Relaxed point defects in HfSc2Co4Si2Ge2 (Immm)

Each is one defect in a periodic cell, named by the atoms that it adds and removes. Nearby atoms may have rearranged, and its site needn't be the most stable one. Unless it was free, the lattice is the bulk crystal's, which may come from another functional.

One Sc vacancy (Co32Ge16Hf8Sc15Si16, net moment 0.2 μB), relaxed in r2SCAN:
87
Lattice="-1.8969 9.6883 -6.3717 1.8969 -9.6883 -6.3717 -11.447 6.4461 25.487" pbc="T T T"
Co -0.016 -1.236 -10.41
Hf -0.003 -3.228 -6.381
Ge -1.883 1.256 -6.384
Ge -1.901 5.177 -6.372
Ge -1.902 7.751 -6.372
Sc 0 0 -4.761
Sc -0.013 -6.451 -4.732
Co -1.92 -1.994 -4.101
Co -1.9 1.983 -4.104
Co -1.912 4.448 -4.106
Si -0.004 -3.23 -3.575
Si -3.822 3.218 -3.578
Si -1.893 -0.003 -2.795
Si -1.9 6.392 -2.8
Co 0.045 -7.7 -2.28
Co -0.038 -5.212 -2.281
Co 0.007 -1.266 -2.292
Co -3.822 1.233 -2.279
Co -3.824 5.204 -2.284
Co -3.755 7.711 -2.299
Sc -1.92 -3.228 -1.638
Sc -1.911 3.219 -1.64
Hf -1.895 -0.003 0.001
Ge -3.816 1.93 0.005
Ge -3.815 4.511 -0.004
Ge -3.782 8.42 -0.016
Sc -1.919 -3.247 1.64
Sc -5.724 3.223 1.637
Sc -5.712 9.682 1.639
Co -3.795 -1.246 2.284
Co -3.82 1.245 2.287
Co -3.808 5.226 2.276
Si -1.902 0.015 2.819
Si -5.728 6.461 2.794
Si -3.82 -3.222 3.576
Si -3.82 3.224 3.573
Co -5.711 1.979 4.092
Co -5.736 4.467 4.092
Co -5.71 8.444 4.092
Sc -3.834 -0.008 4.733
Hf -3.811 -3.222 6.365
Ge -5.732 -1.297 6.376
Ge -5.732 1.286 6.373
Hf -7.644 3.236 6.367
Hf -3.803 3.21 6.367
Ge -5.715 5.16 6.373
Ge -5.715 7.744 6.376
Hf -7.636 9.668 6.365
Sc -7.632 6.452 8.011
Co -5.755 -1.996 8.655
Co -5.721 1.971 8.654
Co -5.726 4.475 8.654
Si -7.625 3.228 9.166
Si -7.616 9.674 9.166
Si -5.73 -0.021 9.948
Si -9.554 6.449 9.949
Co -7.623 1.242 10.46
Co -7.625 5.213 10.465
Co -7.634 7.691 10.463
Sc -5.716 -3.234 11.105
Sc -5.724 3.223 11.104
Sc -9.527 9.674 11.106
Ge -7.665 -1.974 12.727
Ge -7.632 1.935 12.74
Ge -7.631 4.516 12.749
Hf -9.552 6.449 12.744
Sc -9.537 3.208 14.383
Sc -9.528 9.693 14.384
Co -7.631 -1.248 15.014
Co -7.639 1.221 15.019
Co -7.627 5.201 15.031
Co -11.432 11.686 15.009
Co -11.444 14.151 15.011
Co -11.431 7.682 15.077
Si -9.547 -0.012 15.54
Si -9.545 6.431 15.562
Si -7.627 3.222 16.316
Si -11.444 9.742 16.316
Co -9.512 1.97 16.834
Co -9.596 4.458 16.835
Co -9.589 8.423 16.816
Sc -11.433 12.915 17.476
Ge -9.545 -1.305 19.115
Ge -9.546 1.269 19.115
Ge -9.564 5.19 19.103
Hf -11.444 9.674 19.106
Co -11.454 7.712 23.195

One Hf vacancy (Co32Ge16Hf7Sc16Si16), relaxed in r2SCAN:
87
Lattice="-1.8969 9.6883 -6.3717 1.8969 -9.6883 -6.3717 -11.447 6.4461 25.487" pbc="T T T"
Co 0.01 -1.247 -10.464
Hf -0.004 -3.207 -6.372
Ge -1.801 1.37 -6.372
Ge -1.777 5.072 -6.372
Ge -1.904 7.709 -6.372
Sc -0.001 -6.454 -4.739
Co -1.917 -1.986 -4.09
Co -1.932 2.006 -4.086
Co -1.944 4.447 -4.085
Si -0.006 -3.234 -3.579
Si -3.841 3.234 -3.552
Si -1.907 -0.002 -2.794
Si -1.903 6.454 -2.793
Co -0.035 -7.682 -2.286
Co -0.047 -5.242 -2.287
Co 0.01 -1.247 -2.279
Co -3.827 1.234 -2.272
Co -3.816 5.224 -2.268
Co -3.814 7.702 -2.281
Sc -1.901 -3.248 -1.632
Sc -1.897 3.234 -1.632
Hf -1.907 -0.002 0
Ge -3.818 1.941 0
Ge -3.816 4.511 0
Ge -3.811 8.431 0
Sc -1.901 -3.248 1.632
Sc -5.742 3.211 1.627
Sc -5.697 9.695 1.627
Co -3.806 -1.251 2.28
Co -3.827 1.234 2.272
Co -3.816 5.224 2.268
Si -1.907 -0.002 2.794
Si -5.719 6.453 2.805
Si -3.822 -3.235 3.566
Si -3.841 3.234 3.552
Co -5.714 1.984 4.099
Co -5.736 4.47 4.092
Co -5.703 8.437 4.092
Sc -3.8 0.007 4.745
Hf -3.822 -3.235 6.372
Ge -5.725 -1.293 6.372
Ge -5.724 1.278 6.372
Hf -7.634 3.221 6.372
Hf -3.802 3.227 6.372
Ge -5.719 5.169 6.372
Ge -5.719 7.737 6.372
Hf -7.636 9.679 6.372
Sc -7.641 6.467 8.004
Co -5.725 -2.005 8.64
Co -5.714 1.984 8.644
Co -5.736 4.47 8.652
Si -7.635 3.221 9.166
Si -7.597 9.673 9.191
Si -5.7 -0.015 9.924
Si -9.536 6.452 9.95
Co -7.61 1.212 10.458
Co -7.625 5.205 10.462
Co -7.622 7.683 10.475
Sc -5.744 -3.222 11.111
Sc -5.742 3.211 11.117
Sc -9.541 9.672 11.111
Ge -7.765 -1.854 12.743
Ge -7.74 1.849 12.743
Ge -7.627 4.476 12.743
Hf -9.538 6.426 12.743
Sc -9.54 3.202 14.381
Sc -9.541 9.672 14.376
Co -7.598 -1.228 15.031
Co -7.61 1.212 15.029
Co -7.625 5.205 15.025
Co -11.454 7.697 15.033
Co -11.431 11.656 15.033
Co -11.448 14.154 15.023
Si -9.546 -0.012 15.495
Si -9.536 6.452 15.537
Si -7.635 3.221 16.321
Si -11.443 9.676 16.364
Co -9.534 1.968 16.826
Co -9.551 4.465 16.836
Co -9.495 8.46 16.828
Sc -11.448 6.463 17.478
Sc -11.437 12.89 17.478
Ge -9.544 -1.303 19.115
Ge -9.548 1.279 19.115
Ge -9.534 5.198 19.115
Sc -11.448 6.463 20.753
Co -11.454 7.697 23.198

One Co vacancy (Co31Ge16Hf8Sc16Si16, net moment 1.4 μB), relaxed in r2SCAN:
87
Lattice="-1.8969 9.6883 -6.3717 1.8969 -9.6883 -6.3717 -11.447 6.4461 25.487" pbc="T T T"
Co 0.005 -1.181 -10.462
Hf 0.007 -3.237 -6.365
Ge -1.917 1.289 -6.355
Ge -1.905 5.184 -6.358
Ge -1.897 7.766 -6.364
Sc -0.016 -6.499 -4.707
Co -1.907 -1.992 -4.104
Co -1.895 1.99 -4.091
Co -1.905 4.507 -4.075
Si 0.011 -3.239 -3.583
Si -3.801 3.239 -3.571
Si -1.917 0 -2.82
Si -1.911 6.492 -2.806
Co -0.029 -5.216 -2.26
Co 0.007 -1.22 -2.286
Co -3.811 1.26 -2.286
Co -3.8 5.229 -2.275
Co -3.816 7.717 -2.302
Co -0.051 -7.66 -2.239
Sc -1.908 -3.224 -1.644
Sc -1.898 3.218 -1.64
Hf -1.917 -0.012 -0.034
Ge -3.815 1.94 -0.008
Ge -3.801 4.507 0.004
Ge -3.791 8.407 -0.019
Sc -1.926 -3.225 1.634
Sc -5.717 3.221 1.64
Sc -5.717 9.674 1.634
Co -3.834 -1.239 2.278
Co -3.806 1.237 2.276
Co -3.795 5.206 2.281
Si -1.892 0.028 2.768
Si -5.712 6.465 2.794
Si -3.825 -3.235 3.57
Si -3.839 3.241 3.583
Co -5.718 1.976 4.096
Co -5.729 4.484 4.091
Co -5.703 8.437 4.083
Sc -3.811 0.007 4.724
Hf -3.806 -3.233 6.367
Ge -5.716 -1.298 6.365
Ge -5.737 1.273 6.375
Hf -7.647 3.216 6.375
Hf -3.826 3.23 6.382
Ge -5.727 5.168 6.366
Ge -5.724 7.737 6.365
Hf -7.615 9.685 6.384
Sc -7.625 6.443 8.004
Co -5.764 -1.989 8.648
Co -5.714 1.988 8.649
Co -5.728 4.456 8.643
Si -7.647 3.212 9.163
Si -7.636 9.692 9.171
Si -9.527 6.439 9.921
Si -5.699 0.011 9.954
Co -7.627 1.228 10.478
Co -7.625 5.202 10.455
Co -7.636 7.694 10.462
Sc -5.738 -3.235 11.091
Sc -5.723 3.224 11.099
Sc -9.537 9.663 11.104
Ge -7.622 4.505 12.737
Hf -9.523 6.438 12.713
Ge -7.633 -1.949 12.76
Ge -7.628 1.934 12.755
Sc -9.531 3.23 14.381
Sc -9.523 9.646 14.405
Co -7.634 -1.257 15.03
Co -7.648 1.257 15.04
Co -7.604 5.216 15.02
Co -11.433 11.573 15.05
Co -11.445 14.132 15.013
Si -9.545 -0.001 15.535
Si -9.553 6.469 15.51
Si -7.618 3.233 16.319
Si -11.443 9.669 16.41
Co -9.551 4.456 16.825
Co -9.539 2.008 16.857
Co -9.481 8.466 16.872
Sc -11.447 6.527 17.424
Sc -11.439 12.904 17.472
Ge -9.545 -1.342 19.08
Ge -9.546 1.238 19.136
Ge -9.546 5.168 19.105
Hf -11.447 9.678 19.156
Sc -11.445 6.44 20.728
Co -11.447 7.675 23.176

One Ge vacancy (Co32Ge15Hf8Sc16Si16, net moment 0.9 μB), relaxed in r2SCAN:
87
Lattice="-1.8969 9.6883 -6.3717 1.8969 -9.6883 -6.3717 -11.447 6.4461 25.487" pbc="T T T"
Co 0.002 -1.164 -10.503
Sc -0.003 0.001 -8.011
Hf 0.02 -3.245 -6.372
Ge -1.912 1.284 -6.372
Ge -1.906 5.15 -6.372
Ge -1.906 7.696 -6.372
Sc -0.004 -6.459 -4.731
Sc -0.003 0.001 -4.733
Co -1.922 -1.981 -4.08
Co -1.907 1.987 -4.085
Co -1.916 4.483 -4.083
Si -0.008 -3.218 -3.576
Si -3.814 3.232 -3.569
Si -1.941 0.007 -2.802
Si -1.905 6.471 -2.796
Co -0.01 -7.701 -2.286
Co -0.019 -5.205 -2.289
Co -3.828 1.249 -2.279
Co -3.802 5.218 -2.275
Co -3.819 7.708 -2.292
Co 0.002 -1.164 -2.24
Sc -1.926 -3.244 -1.642
Sc -1.901 3.229 -1.641
Hf -1.843 -0.013 0
Ge -3.768 1.933 0
Ge -3.814 4.519 0
Ge -3.802 8.392 0
Sc -1.926 -3.244 1.642
Sc -5.722 3.226 1.635
Sc -5.728 9.681 1.633
Co -3.82 -1.248 2.28
Co -3.828 1.249 2.279
Co -3.802 5.218 2.275
Si -1.941 0.007 2.802
Si -5.724 6.454 2.796
Si -3.827 -3.235 3.576
Si -3.814 3.232 3.569
Co -5.717 1.985 4.101
Co -5.728 4.463 4.091
Co -5.717 8.44 4.092
Sc -3.831 -0.008 4.739
Hf -3.834 -3.234 6.372
Ge -5.777 -1.31 6.372
Ge -5.742 1.275 6.372
Hf -7.669 3.202 6.372
Hf -3.827 3.218 6.372
Ge -5.735 5.159 6.372
Ge -5.698 7.755 6.372
Hf -7.612 9.689 6.372
Sc -7.618 6.454 8.007
Co -5.717 1.985 8.642
Co -5.738 -1.988 8.65
Co -5.728 4.463 8.652
Si -7.632 3.219 9.171
Si -7.622 9.689 9.17
Si -5.726 0 9.945
Si -9.511 6.452 9.943
Co -7.636 1.235 10.459
Co -7.622 5.204 10.463
Co -7.635 7.701 10.465
Sc -5.721 -3.234 11.109
Sc -5.722 3.226 11.109
Sc -9.543 9.664 11.097
Ge -7.634 -1.952 12.743
Ge -7.629 1.932 12.743
Ge -7.659 4.523 12.743
Hf -9.621 6.439 12.743
Sc -9.539 3.204 14.385
Sc -9.543 9.664 14.39
Co -7.623 -1.257 15.03
Co -7.636 1.235 15.028
Co -7.622 5.204 15.024
Co -11.451 7.663 14.972
Co -11.432 11.638 15.018
Co -11.449 14.142 15.037
Si -9.547 -0.015 15.516
Si -9.511 6.452 15.544
Si -7.632 3.219 16.316
Si -11.444 9.674 16.343
Co -9.536 1.95 16.84
Co -9.552 4.454 16.822
Co -9.519 8.432 16.828
Sc -11.436 12.892 17.473
Ge -9.55 1.226 19.115
Ge -9.541 5.168 19.115
Hf -11.439 9.669 19.115
Co -11.451 7.663 23.258

One Si vacancy (Co32Ge16Hf8Sc16Si15), relaxed in r2SCAN:
87
Lattice="-1.8969 9.6883 -6.3717 1.8969 -9.6883 -6.3717 -11.447 6.4461 25.487" pbc="T T T"
Co -0.168 -1.325 -10.465
Hf -0.008 -3.229 -6.365
Ge -1.902 1.279 -6.381
Ge -1.904 5.198 -6.369
Ge -1.763 7.846 -6.357
Sc -0.013 -6.428 -4.74
Co -1.918 -1.971 -4.094
Co -1.903 1.993 -4.104
Co -1.914 4.466 -4.088
Si -0.016 -3.223 -3.584
Si -3.814 3.228 -3.562
Si -1.925 0.011 -2.811
Si -1.9 6.443 -2.786
Co -0.021 -7.683 -2.258
Co -0.021 -5.208 -2.275
Co -0.015 -1.211 -2.276
Co -3.823 1.242 -2.273
Co -3.805 5.214 -2.273
Co -3.828 7.684 -2.256
Sc -1.883 -3.205 -1.622
Sc -1.884 3.209 -1.631
Hf -1.888 -0.001 0.037
Ge -3.806 1.944 0.003
Ge -3.822 4.511 0.003
Ge -3.804 8.411 0
Sc -1.915 -3.255 1.629
Sc -5.718 3.195 1.631
Sc -5.713 9.71 1.629
Co -3.813 -1.262 2.278
Co -3.82 1.252 2.287
Co -3.808 5.204 2.287
Si -1.957 -0.002 2.82
Si -5.671 6.457 2.82
Si -3.806 -3.244 3.56
Si -3.814 3.228 3.573
Co -5.71 1.975 4.096
Co -5.71 4.451 4.114
Co -5.697 8.459 4.116
Sc -3.848 -0.028 4.749
Hf -3.843 -3.232 6.409
Ge -5.865 -1.391 6.387
Ge -5.724 1.257 6.374
Hf -7.631 3.21 6.374
Hf -3.814 3.228 6.385
Ge -5.726 5.176 6.362
Ge -5.722 7.733 6.371
Hf -7.62 9.684 6.379
Sc -7.638 6.446 7.991
Co -5.725 4.462 8.639
Co -5.565 -1.908 8.651
Co -5.714 1.989 8.655
Si -7.632 3.229 9.16
Si -7.612 9.678 9.159
Si -5.728 0.012 9.958
Si -9.538 6.45 9.972
Co -7.646 1.245 10.461
Co -7.602 5.239 10.464
Co -7.613 7.666 10.468
Sc -5.765 -3.24 11.02
Sc -5.744 3.246 11.112
Sc -9.528 9.683 11.098
Ge -7.639 -1.95 12.711
Ge -7.631 1.954 12.737
Ge -7.774 4.61 12.752
Sc -9.54 3.146 14.384
Sc -9.535 9.755 14.384
Hf -9.538 6.45 14.73
Co -7.626 -1.265 15.023
Co -7.634 1.221 15.02
Co -7.447 5.125 15.014
Co -11.627 7.777 15.015
Co -11.441 11.681 15.02
Co -11.449 14.166 15.023
Si -9.546 -0.016 15.532
Si -7.624 3.203 16.325
Si -11.451 9.698 16.326
Co -9.532 1.968 16.832
Co -9.541 4.492 16.754
Co -9.534 8.41 16.755
Sc -11.413 6.453 17.392
Sc -11.444 12.906 17.469
Ge -9.404 -1.397 19.124
Ge -9.547 1.259 19.109
Ge -9.539 5.163 19.083
Hf -11.444 9.691 19.117
Sc -11.437 6.455 20.734
Co -11.473 7.662 23.207
